Relaxed structures: WSe2 on PtSTe

In the stack, the two sheets are strained by up to about 3% to share a cell.

The stack (Pt3S3Se8Te3W4), relaxed in r2SCAN+rVV10:
21
Lattice="6.5574 0 0 -3.2787 5.6789 0 0 0 23.6883" pbc="T T F"
S -1.091 1.893 7.012
S 2.185 3.787 7.013
S -1.094 5.678 7.013
Pt 0 -0.001 8.213
Pt 3.279 1.893 8.207
Pt 0 3.786 8.212
Te 4.367 0.004 9.637
Te 1.1 1.893 9.632
Te 4.37 3.782 9.638
Se 0.304 2.064 13.349
Se 3.587 2.061 13.339
Se -1.327 4.905 13.343
Se 1.952 4.899 13.345
W 0.311 0.17 15.023
W 3.59 0.17 15.022
W -1.332 3.011 15.022
W 1.949 3.009 15.022
Se 0.31 2.063 16.7
Se 3.589 2.063 16.699
Se -1.329 4.903 16.7
Se 1.95 4.902 16.7
